Relaxed crystal structures

CaZn4Te5 (P3m1), relaxed in r2SCAN+rVV10:
{"group": "P3m1", "cell": {"a": 4.36, "c": 37.248}, "sites": [["Ca", "1a", 0, 0, 0], ["Ca", "1a", 0, 0, 0.218], ["Zn", "1a", 0, 0, 0.419], ["Zn", "1a", 0, 0, 0.6071], ["Zn", "1a", 0, 0, 0.7952], ["Zn", "1b", "1/3", "2/3", 0.1069], ["Zn", "1b", "1/3", "2/3", 0.3253], ["Zn", "1b", "1/3", "2/3", 0.5131], ["Zn", "1b", "1/3", "2/3", 0.7011], ["Zn", "1b", "1/3", "2/3", 0.8888], ["Te", "1a", 0, 0, 0.0831], ["Te", "1a", 0, 0, 0.3011], ["Te", "1a", 0, 0, 0.49], ["Te", "1a", 0, 0, 0.678], ["Te", "1a", 0, 0, 0.8661], ["Te", "1b", "1/3", "2/3", 0.1774], ["Te", "1b", "1/3", "2/3", 0.396], ["Te", "1b", "1/3", "2/3", 0.584], ["Te", "1b", "1/3", "2/3", 0.772], ["Te", "1b", "1/3", "2/3", 0.9594]]}

SrZn4Te5 (P3m1), relaxed in r2SCAN+rVV10:
{"group": "P3m1", "cell": {"a": 4.385, "c": 37.912}, "sites": [["Sr", "1a", 0, 0, 0], ["Sr", "1a", 0, 0, 0.2239], ["Zn", "1a", 0, 0, 0.4253], ["Zn", "1a", 0, 0, 0.6095], ["Zn", "1a", 0, 0, 0.7937], ["Zn", "1b", "1/3", "2/3", 0.1092], ["Zn", "1b", "1/3", "2/3", 0.3335], ["Zn", "1b", "1/3", "2/3", 0.5174], ["Zn", "1b", "1/3", "2/3", 0.7016], ["Zn", "1b", "1/3", "2/3", 0.8852], ["Te", "1a", 0, 0, 0.0861], ["Te", "1a", 0, 0, 0.3099], ["Te", "1a", 0, 0, 0.495], ["Te", "1a", 0, 0, 0.6791], ["Te", "1a", 0, 0, 0.8634], ["Te", "1b", "1/3", "2/3", 0.1784], ["Te", "1b", "1/3", "2/3", 0.403], ["Te", "1b", "1/3", "2/3", 0.5871], ["Te", "1b", "1/3", "2/3", 0.7712], ["Te", "1b", "1/3", "2/3", 0.9545]]}

MgCd4Te5 (P3m1), relaxed in r2SCAN+rVV10:
{"group": "P3m1", "cell": {"a": 4.597, "c": 37.611}, "sites": [["Mg", "1a", 0, 0, 0], ["Mg", "1a", 0, 0, 0.1985], ["Cd", "1a", 0, 0, 0.3989], ["Cd", "1a", 0, 0, 0.5999], ["Cd", "1a", 0, 0, 0.8009], ["Cd", "1b", "1/3", "2/3", 0.1002], ["Cd", "1b", "1/3", "2/3", 0.2985], ["Cd", "1b", "1/3", "2/3", 0.4994], ["Cd", "1b", "1/3", "2/3", 0.7004], ["Cd", "1b", "1/3", "2/3", 0.9016], ["Te", "1a", 0, 0, 0.0743], ["Te", "1a", 0, 0, 0.2728], ["Te", "1a", 0, 0, 0.4741], ["Te", "1a", 0, 0, 0.675], ["Te", "1a", 0, 0, 0.876], ["Te", "1b", "1/3", "2/3", 0.1754], ["Te", "1b", "1/3", "2/3", 0.3736], ["Te", "1b", "1/3", "2/3", 0.5745], ["Te", "1b", "1/3", "2/3", 0.7755], ["Te", "1b", "1/3", "2/3", 0.9768]]}

CaCd4Te5 (P3m1), relaxed in r2SCAN+rVV10:
{"group": "P3m1", "cell": {"a": 4.651, "c": 38.723}, "sites": [["Ca", "1a", 0, 0, 0], ["Ca", "1a", 0, 0, 0.2099], ["Cd", "1a", 0, 0, 0.4107], ["Cd", "1a", 0, 0, 0.6041], ["Cd", "1a", 0, 0, 0.7975], ["Cd", "1b", "1/3", "2/3", 0.1043], ["Cd", "1b", "1/3", "2/3", 0.3142], ["Cd", "1b", "1/3", "2/3", 0.5074], ["Cd", "1b", "1/3", "2/3", 0.7008], ["Cd", "1b", "1/3", "2/3", 0.8941], ["Te", "1a", 0, 0, 0.0796], ["Te", "1a", 0, 0, 0.2895], ["Te", "1a", 0, 0, 0.4838], ["Te", "1a", 0, 0, 0.6772], ["Te", "1a", 0, 0, 0.8706], ["Te", "1b", "1/3", "2/3", 0.177], ["Te", "1b", "1/3", "2/3", 0.3871], ["Te", "1b", "1/3", "2/3", 0.5805], ["Te", "1b", "1/3", "2/3", 0.7739], ["Te", "1b", "1/3", "2/3", 0.967]]}

MgBe4Te5 (P3m1), relaxed in r2SCAN+rVV10:
{"group": "P3m1", "cell": {"a": 4.061, "c": 34.151}, "sites": [["Mg", "1a", 0, 0, 0], ["Mg", "1a", 0, 0, 0.2138], ["Be", "1a", 0, 0, 0.4146], ["Be", "1a", 0, 0, 0.6054], ["Be", "1a", 0, 0, 0.7962], ["Be", "1b", "1/3", "2/3", 0.105], ["Be", "1b", "1/3", "2/3", 0.3191], ["Be", "1b", "1/3", "2/3", 0.51], ["Be", "1b", "1/3", "2/3", 0.7008], ["Be", "1b", "1/3", "2/3", 0.8912], ["Te", "1a", 0, 0, 0.0816], ["Te", "1a", 0, 0, 0.2954], ["Te", "1a", 0, 0, 0.4863], ["Te", "1a", 0, 0, 0.6771], ["Te", "1a", 0, 0, 0.8679], ["Te", "1b", "1/3", "2/3", 0.1763], ["Te", "1b", "1/3", "2/3", 0.3909], ["Te", "1b", "1/3", "2/3", 0.5817], ["Te", "1b", "1/3", "2/3", 0.7725], ["Te", "1b", "1/3", "2/3", 0.9624]]}

CaCd4Te5 (P3m1), relaxed in PBEsol:
{"group": "P3m1", "cell": {"a": 4.629, "c": 38.558}, "sites": [["Ca", "1a", 0, 0, 0], ["Ca", "1a", 0, 0, 0.21], ["Cd", "1a", 0, 0, 0.4107], ["Cd", "1a", 0, 0, 0.6041], ["Cd", "1a", 0, 0, 0.7975], ["Cd", "1b", "1/3", "2/3", 0.1042], ["Cd", "1b", "1/3", "2/3", 0.3143], ["Cd", "1b", "1/3", "2/3", 0.5074], ["Cd", "1b", "1/3", "2/3", 0.7008], ["Cd", "1b", "1/3", "2/3", 0.894], ["Te", "1a", 0, 0, 0.0797], ["Te", "1a", 0, 0, 0.2897], ["Te", "1a", 0, 0, 0.4838], ["Te", "1a", 0, 0, 0.6772], ["Te", "1a", 0, 0, 0.8706], ["Te", "1b", "1/3", "2/3", 0.1769], ["Te", "1b", "1/3", "2/3", 0.3872], ["Te", "1b", "1/3", "2/3", 0.5805], ["Te", "1b", "1/3", "2/3", 0.7739], ["Te", "1b", "1/3", "2/3", 0.9668]]}
